Relaxed surfaces of InGa7Mg4Te16 (P-4)

Miller indices refer to the conventional cell with roughly a = 8.7 Å, c = 12.2 Å. A slab's termination, or an adsorbate's site, needn't be the most stable one. Unless it was free, the lattice is the bulk crystal's, which may come from another functional.

A (001) slab (7 Ga, 1 In, 4 Mg and 16 Te atoms), relaxed in r2SCAN with the first 10 atoms held:
28
Lattice="8.518 0 0 0 8.518 0 0 0 26.9905" pbc="T T F"
Te 2.115 4.081 11.919
Te 6.403 4.437 11.919
Te 2.222 0.202 12.049
Te 6.296 8.316 12.049
Mg 6.371 2.154 13.532
Mg 2.147 6.364 13.532
Te 0.173 2.133 15.091
Te 4.063 2.139 15.093
Te 4.455 6.379 15.093
Te 8.345 6.385 15.091
Te 0.03 2.342 8.589
Mg 6.359 4.272 8.566
Te 0.029 6.26 8.581
Te 4.208 2.235 8.734
Te 4.194 6.35 8.73
Ga 4.314 0.036 10.339
In 8.466 0.042 10.28
Ga 0.124 4.316 10.316
Ga 4.149 4.307 10.377
Ga 4.206 8.4 16.648
Ga 8.481 0.058 16.731
Ga 8.481 4.2 16.743
Ga 4.207 4.381 16.675
Te 2.178 4.304 18.336
Te 6.267 4.294 18.33
Te 2.183 8.472 18.316
Te 6.262 8.476 18.308
Mg 4.255 2.128 18.411

A (111) slab (14 Ga, 2 In, 8 Mg and 32 Te atoms), relaxed in r2SCAN with the first 24 atoms held:
56
Lattice="12.0463 0 0 6.0231 14.0112 0 0 0 24.1132" pbc="T T F"
Te 1.63 2.559 10.137
Te 10.657 9.543 10.144
Te 7.661 2.546 10.159
Te 4.595 9.629 10.264
Ga 6.023 0.533 10.706
Ga 12.046 0.533 10.706
Ga 9.035 7.502 10.689
Ga 15.058 7.574 10.723
Te 10.333 5.324 11.406
Te 4.381 5.425 11.497
Te 7.409 12.412 11.497
Te 13.406 12.411 11.505
Te 4.385 1.377 12.615
Te 10.416 1.368 12.639
Te 7.413 8.365 12.617
Te 13.474 8.513 12.608
Ga 6.023 6.243 13.426
In 12.046 6.243 13.426
Ga 15.058 13.241 13.422
Ga 9.035 13.257 13.429
Te 13.76 4.096 13.985
Te 7.665 4.23 14.006
Te 10.661 11.224 13.991
Te 16.709 11.23 13.985
Te 7.497 11.219 7.021
Te 10.384 3.935 7.093
Te 4.326 4.025 7.164
Te 13.362 11.016 7.159
In 6.518 9.139 8.347
Ga 9.516 2.046 8.443
Ga 3.509 2.07 8.449
Te 7.857 6.718 8.426
Te 10.838 13.839 8.448
Te 13.825 6.82 8.476
Ga 12.535 9.07 8.452
Te 16.822 13.802 8.471
Mg 6.007 4.712 9.244
Mg 12.019 4.704 9.181
Mg 9.046 11.769 9.226
Mg 15.006 11.738 9.257
Mg 6.015 2.041 14.881
Mg 12.02 2.022 14.914
Mg 8.992 9.063 14.914
Mg 15.074 9.068 14.91
Ga 3.546 4.646 15.704
Te 4.778 6.939 15.677
Ga 6.51 11.728 15.7
Ga 12.542 11.709 15.677
Te 7.813 13.97 15.689
Te 13.827 13.963 15.671
Ga 9.487 4.715 15.753
Te 10.721 6.987 15.835
Te 4.42 2.74 17.022
Te 10.345 2.74 16.986
Te 7.303 9.764 16.981
Te 13.36 9.753 16.962

A (112) slab (21 Ga, 3 In, 12 Mg and 48 Te atoms), relaxed in r2SCAN with the first 28 atoms held:
84
Lattice="12.0463 0 0 0 17.4685 0 0 0 25.4557" pbc="T T F"
Te 10.408 0.635 11.532
Te 4.663 13.725 11.54
Te 10.661 13.718 11.544
Te 4.393 0.62 11.552
Te 4.309 4.763 11.612
Ga 3.012 7.056 11.609
Mg 9.005 11.468 11.645
Ga 3.012 15.813 11.631
Ga 9.035 15.825 11.642
Te 10.404 4.831 11.73
Ga 9.035 7.113 11.664
Te 4.633 9.165 11.726
Mg 3.041 11.462 11.653
Te 10.618 9.209 11.867
Te 7.737 2.793 13.681
Te 1.642 2.914 13.742
Te 1.39 7.276 13.71
Te 7.451 7.419 13.747
Mg 0.005 0.648 13.783
Mg 6.018 0.607 13.826
Ga 0 5.008 13.817
In 6.023 5.008 13.817
Ga 0 13.742 13.817
Ga 6.023 13.742 13.817
Te 1.386 11.47 13.905
Te 7.383 11.466 13.912
Te 1.63 15.846 13.907
Te 7.661 15.826 13.924
Te 4.446 13.345 6.503
Te 10.353 13.329 6.557
Te 4.32 4.71 7.026
Te 10.292 4.77 7.125
Te 10.528 9.141 7.076
Te 4.721 0.407 7.224
Te 10.752 0.432 7.208
Te 4.707 9.116 7.221
Ga 3.561 11.336 7.721
Ga 9.384 11.316 7.7
Mg 3.387 15.475 7.707
Mg 9.381 15.525 7.702
Ga 3.404 2.593 7.902
Ga 9.43 2.602 7.925
Mg 5.899 4.968 9.291
Te 1.764 7.013 9.268
Te 7.728 7.106 9.34
Te 1.507 11.639 9.316
Mg 11.928 4.945 9.352
Ga 6.045 9.139 9.444
In 12.041 9.183 9.396
Te 7.379 11.511 9.384
Ga 0.065 0.388 9.513
Ga 6.082 0.395 9.524
Te 1.361 15.558 9.562
Te 7.385 15.572 9.576
Te 1.513 2.571 9.667
Te 7.522 2.586 9.662
Te 4.508 9.5 15.788
Te 10.555 9.53 15.816
Ga 3.079 11.697 15.932
Ga 9.093 11.71 15.929
Te 4.364 14 15.88
Te 10.415 13.997 15.901
Te 10.375 0.533 16.009
Ga 9.076 2.901 15.986
Te 4.375 0.618 16.101
Ga 2.996 2.979 16.072
Te 10.733 4.96 16.13
Mg 2.854 7.133 16.128
Mg 8.954 7.138 16.12
Te 4.655 5.004 16.283
Ga 6.419 9.498 17.523
Ga 0.393 9.489 17.571
Ga 6.452 0.825 17.696
Mg 6.372 14.084 17.746
In 0.439 0.721 17.843
Mg 0.344 13.993 17.816
Te 7.704 2.992 18.186
Te 7.726 11.686 18.228
Te 1.727 3.067 18.325
Te 1.204 7.294 18.344
Te 7.299 7.339 18.333
Te 1.751 11.637 18.251
Te 7.364 16.28 18.888
Te 1.317 16.037 19.197
